Relaxed surfaces of Ga2ZnSnN4 (Pmn21)

Miller indices refer to the conventional cell with roughly a = 6.6 Å, b = 5.7 Å, c = 5.3 Å. A slab's termination, or an adsorbate's site, needn't be the most stable one. Unless it was free, the lattice is the bulk crystal's, which may come from another functional.

A (110) slab (12 Ga, 24 N, 6 Sn and 6 Zn atoms), relaxed in r2SCAN:
48
Lattice="5.3284 0 0 0 8.6603 0 0 0 26.5455" pbc="T T F"
N 0.664 7.969 7.149
Zn 2.555 7.896 7.364
N 3.41 6.18 7.497
Ga 5.21 6.404 7.752
N 0.752 2.554 8.324
Sn 0.036 0.66 8.514
N 3.291 0.651 8.658
Ga 2.552 2.381 8.651
N 0.607 5.515 9.305
Sn 2.673 5.57 9.275
Ga 0.018 3.702 9.657
N 3.407 3.686 9.677
N 0.716 0.063 10.426
Ga 2.664 8.642 10.454
N 3.281 6.833 10.823
Zn 0.006 6.866 10.803
N 0.622 3.075 11.438
Zn 2.671 3.104 11.52
Ga 0.012 1.239 11.788
N 3.384 1.219 11.775
Ga 2.668 6.225 12.577
N 0.718 6.266 12.601
Sn 0.01 4.363 12.917
N 3.261 4.398 12.98
N 0.597 0.62 13.566
Sn 2.675 0.655 13.628
N 3.382 7.412 13.944
Ga 0.004 7.453 13.969
N 0.72 3.799 14.771
Ga 2.677 3.779 14.757
Zn 0.006 1.915 15.025
N 3.287 1.943 15.108
N 0.616 6.846 15.722
Zn 2.67 6.812 15.743
Ga 0 5.036 16.092
N 3.381 4.955 16.119
N 0.743 1.332 16.868
Ga 2.683 1.316 16.888
N 3.271 8.163 17.241
Sn 0.009 8.108 17.27
Ga 5.216 2.638 17.895
N 0.627 4.368 17.887
Sn 2.701 4.358 18.031
N 3.417 2.465 18.222
Ga 2.546 7.274 18.793
N 0.745 7.499 19.048
Zn 5.219 5.782 19.181
N 3.328 5.709 19.396

A (001) slab (16 Ga, 32 N, 8 Sn and 8 Zn atoms), relaxed in r2SCAN with the first 24 atoms held:
64
Lattice="8.6603 0 0 1.1815 8.5793 0 0 0 24.9367" pbc="T T F"
Zn 8.014 0.741 11.755
Ga 4.957 1.767 11.753
Sn 1.842 2.855 11.755
Ga 7.415 3.909 11.753
Zn 4.275 5.031 11.755
Ga 1.218 6.057 11.753
Sn 6.763 7.144 11.755
Ga 3.676 8.199 11.753
N 5.582 3.532 12.343
N 1.842 7.821 12.343
N 3.132 1.374 12.367
N 8.053 5.664 12.367
N 6.148 0.409 12.468
N 8.598 2.544 12.468
N 2.409 4.698 12.468
N 4.859 6.834 12.468
Ga 6.163 0.378 14.417
Zn 3.107 1.404 14.419
Ga 8.627 2.525 14.417
Sn 5.54 3.58 14.42
Ga 2.424 4.667 14.417
Zn 8.028 5.693 14.419
Ga 4.887 6.815 14.417
Sn 1.8 7.87 14.42
N 5.637 7.603 6.043
N 6.462 8.322 6.043
Sn 5.605 3.507 8.537
Sn 1.864 7.795 8.537
Ga 6.205 0.388 9.382
Zn 3.132 1.374 9.4
Ga 8.611 2.482 9.391
Ga 2.469 4.677 9.391
Zn 8.054 5.663 9.413
Ga 4.871 6.775 9.382
N 8.047 0.699 9.51
N 1.821 2.878 9.549
N 4.312 4.993 9.51
N 6.74 7.17 9.551
N 5.002 1.77 9.714
N 7.404 3.863 9.715
N 1.265 6.061 9.715
N 3.666 8.155 9.714
N 7.961 0.779 14.922
N 1.812 2.889 14.926
N 4.245 5.089 14.922
N 6.728 7.184 14.906
N 4.961 1.704 15.029
N 7.455 3.9 14.96
N 1.221 6.016 14.96
N 3.737 8.186 15.029
Ga 4.723 2.001 16.969
Ga 7.382 3.953 17.045
Ga 1.179 6.095 17.045
Ga 3.476 8.463 16.969
Zn 8.261 0.839 17.06
Zn 4.145 4.799 17.06
Sn 6.733 7.178 17.099
Sn 1.738 2.974 17.212
N 5.562 3.586 17.298
N 1.791 7.848 17.298
N 8.011 5.713 17.428
N 3.076 1.438 17.598
N 8.489 2.582 17.661
N 2.387 4.812 17.661

A (010) slab (8 Ga, 16 N, 4 Sn and 4 Zn atoms), relaxed in r2SCAN:
32
Lattice="5.3284 0 0 0 6.5281 0 0 0 23.888" pbc="T T F"
N 3.397 1.6 7.165
N 3.397 4.928 7.165
Ga 5.179 1.623 7.471
Ga 5.179 4.905 7.471
Zn 2.682 0 8.003
N 0.643 3.264 8.037
Sn 2.708 3.264 8.043
N 0.662 0 8.086
Sn 0.006 0 10.101
N 3.272 0 10.119
N 3.279 3.264 10.093
Zn 5.313 3.264 10.136
Ga 2.689 1.64 10.992
Ga 2.689 4.888 10.992
N 0.735 1.648 11.062
N 0.735 4.88 11.062
N 3.399 1.616 12.826
N 3.399 4.912 12.826
Ga 0.025 1.624 12.896
Ga 0.025 4.904 12.896
N 0.615 0 13.795
Zn 2.649 0 13.752
N 0.607 3.264 13.769
Sn 2.67 3.264 13.787
Sn 0.044 0 15.845
N 3.326 3.264 15.802
N 3.307 0 15.851
Zn 0.018 3.264 15.885
Ga 2.515 1.641 16.417
Ga 2.515 4.887 16.417
N 0.733 1.664 16.723
N 0.733 4.864 16.723

A (100) slab (8 Ga, 16 N, 4 Sn and 4 Zn atoms), relaxed in r2SCAN with the first 16 atoms held:
32
Lattice="5.3284 0 0 0 5.6907 0 0 0 25.7111" pbc="T T F"
Ga 2.664 1.926 10.413
N 0.714 1.959 10.404
N 3.379 3.732 10.418
Ga 5.328 3.765 10.409
Sn 0.001 0.942 12.043
N 3.253 1.006 12.043
N 0.613 4.668 12.043
Zn 2.665 4.707 12.043
Ga 2.664 1.926 13.673
N 0.714 1.959 13.682
N 3.379 3.732 13.668
Ga 5.328 3.765 13.677
Zn 0.001 0.983 15.307
N 3.277 1.022 15.307
N 0.589 4.685 15.307
Sn 2.666 4.749 15.307
N 0.74 1.897 7.075
N 3.42 3.707 7.139
Ga 2.523 2.079 7.367
Ga 5.244 3.5 7.388
Zn 0.021 0.948 8.68
Sn 2.678 4.755 8.741
N 3.304 1.012 8.775
N 0.601 4.681 8.771
Ga 2.676 1.928 16.981
N 0.728 1.973 16.974
N 3.39 3.725 16.961
Ga 0.005 3.767 16.973
Sn 5.227 0.797 18.447
Zn 2.55 4.844 18.383
N 3.252 0.964 18.533
N 0.658 4.645 18.562

A (230) slab (28 Ga, 56 N, 14 Sn and 14 Zn atoms), relaxed in r2SCAN:
112
Lattice="5.3284 0 0 0 22.6513 0 0 0 25.8884" pbc="T T F"
N 3.394 20.309 7.141
N 0.737 16.558 7.247
N 0.659 22.13 7.158
N 3.25 14.617 7.258
Sn 5.236 14.723 7.343
Ga 5.193 20.488 7.434
Zn 2.551 22.029 7.358
Ga 2.545 16.318 7.557
Sn 0.034 0.553 8.756
N 3.423 6.157 8.761
N 0.697 7.978 8.81
Ga 2.693 13.514 8.828
N 3.384 17.441 8.793
Ga 5.32 17.475 8.81
N 0.595 19.299 8.776
Sn 2.662 19.374 8.773
N 3.288 0.509 8.892
N 0.755 2.438 8.922
N 3.31 11.777 8.881
N 0.74 13.688 8.868
Zn 2.599 7.9 9.002
Ga 5.224 6.332 9.062
Zn 5.175 11.908 9.14
Ga 2.556 2.221 9.212
Ga 0.026 3.331 10.45
N 0.621 5.163 10.427
Sn 2.686 5.248 10.405
Sn 0.043 8.994 10.436
Ga 2.705 10.877 10.425
N 3.373 14.621 10.39
N 0.611 16.501 10.41
N 3.413 3.303 10.464
N 3.3 9.022 10.536
Ga 5.317 14.635 10.48
Zn 2.666 16.494 10.513
N 3.271 20.309 10.535
Zn 5.323 20.354 10.531
N 0.71 22.238 10.515
Ga 2.659 22.165 10.523
N 0.76 10.919 10.557
N 0.611 13.675 12.048
Ga 0.012 0.502 12.076
N 3.381 0.471 12.058
N 0.624 2.358 12.081
Ga 2.694 8.069 12.149
Ga 0.016 11.775 12.14
N 3.4 11.762 12.085
Sn 2.696 13.676 12.105
Sn 0.002 17.481 12.126
Ga 2.661 19.376 12.143
Zn 2.673 2.388 12.153
Zn 0.021 6.211 12.171
N 3.3 6.183 12.159
N 0.745 8.094 12.178
N 3.254 17.509 12.185
N 0.709 19.411 12.173
Ga 2.68 5.27 13.748
N 3.409 8.95 13.71
Ga 0.03 8.975 13.74
Zn 2.685 10.834 13.717
N 0.636 10.861 13.73
Zn 0.009 14.656 13.735
N 3.373 20.284 13.716
Ga 5.325 20.32 13.745
N 0.59 22.186 13.704
Sn 0.031 3.369 13.783
N 3.275 3.369 13.841
N 0.736 5.282 13.803
N 3.289 14.686 13.808
Ga 2.676 16.543 13.812
N 0.717 16.573 13.83
Sn 2.667 22.215 13.762
N 3.424 6.126 15.332
Zn 0.002 0.55 15.375
Ga 2.653 2.409 15.409
N 0.636 8.023 15.352
N 0.749 13.742 15.424
Ga 2.69 13.713 15.439
N 3.374 17.458 15.373
Ga 5.323 17.53 15.365
Zn 2.659 19.342 15.357
N 0.606 19.386 15.353
N 3.275 0.543 15.478
N 0.709 2.423 15.498
Ga 0.041 6.167 15.463
Sn 2.707 8.05 15.452
Sn 0.022 11.796 15.483
N 3.285 11.881 15.461
Zn 2.511 5.137 16.749
Ga 5.22 14.823 16.676
Ga 2.56 10.712 16.826
Zn 5.263 9.144 16.886
N 3.404 3.356 17.02
N 0.646 5.267 17.008
N 3.42 14.607 16.967
N 0.624 16.535 16.996
Ga 0.029 3.531 17.06
N 3.362 9.066 17.078
N 0.759 10.888 17.127
Sn 2.698 16.492 17.132
Sn 5.326 20.322 17.116
N 3.26 20.396 17.112
Ga 2.656 22.221 17.078
N 0.72 22.254 17.095
Ga 5.209 0.726 18.331
Sn 2.572 2.321 18.545
Zn 5.215 17.666 18.531
Ga 2.529 19.208 18.455
N 3.401 0.487 18.641
N 0.586 2.427 18.631
N 3.323 17.565 18.73
N 0.73 19.386 18.747

A (210) slab (16 Ga, 32 N, 8 Sn and 8 Zn atoms), relaxed in r2SCAN:
64
Lattice="5.3284 0 0 0 13.1206 0 0 0 23.7915" pbc="T T F"
N 0.736 2.516 7.217
N 0.735 9.076 7.182
N 0.657 12.23 7.168
N 0.567 5.711 7.286
Sn 2.53 5.773 7.326
Zn 2.537 12.268 7.411
Ga 2.508 9.063 7.478
Ga 2.531 2.471 7.56
Sn 0.035 0.782 8.042
N 3.409 4.066 8.039
Zn 0.019 7.488 8.007
Ga 0.049 10.633 7.976
Ga 0.027 4.064 8.052
N 3.422 10.628 8.067
N 3.291 0.863 8.172
N 3.33 7.449 8.158
N 0.719 0.893 10.039
N 0.615 4.04 9.975
N 0.732 7.454 10.031
N 0.605 10.633 9.988
Sn 2.673 10.69 10.038
Ga 2.658 0.84 10.08
Zn 2.654 4.1 10.051
Ga 2.664 7.421 10.075
Ga 0.01 2.444 10.923
N 3.382 2.439 10.914
Sn 0.018 5.76 10.922
Ga 0.03 9.031 10.906
N 3.406 8.983 10.92
Zn 0.032 12.343 10.941
N 3.266 5.804 10.976
N 3.306 12.385 11.003
N 0.602 2.445 12.816
N 0.642 8.984 12.789
Sn 2.682 2.488 12.87
N 0.718 5.809 12.878
Ga 2.675 5.804 12.869
Zn 2.696 9.026 12.851
Ga 2.694 12.338 12.885
N 0.742 12.387 12.872
Ga 0 0.827 13.717
Zn 5.318 4.149 13.741
Ga 5.322 7.409 13.711
N 3.396 0.794 13.76
N 3.279 4.208 13.816
N 3.383 7.355 13.752
Sn 0.009 10.68 13.754
N 3.269 10.737 13.804
N 0.665 0.799 15.634
N 0.627 7.386 15.619
Ga 2.691 4.185 15.74
Sn 2.699 7.467 15.749
N 0.758 10.741 15.725
Zn 2.684 0.761 15.784
N 0.745 4.183 15.752
Ga 2.713 10.737 15.816
Ga 5.195 5.778 16.231
Ga 5.172 12.306 16.313
Zn 5.202 9.101 16.381
N 3.231 2.538 16.506
Sn 5.194 2.475 16.466
N 3.4 5.732 16.575
N 3.321 9.14 16.623
N 3.399 12.294 16.609
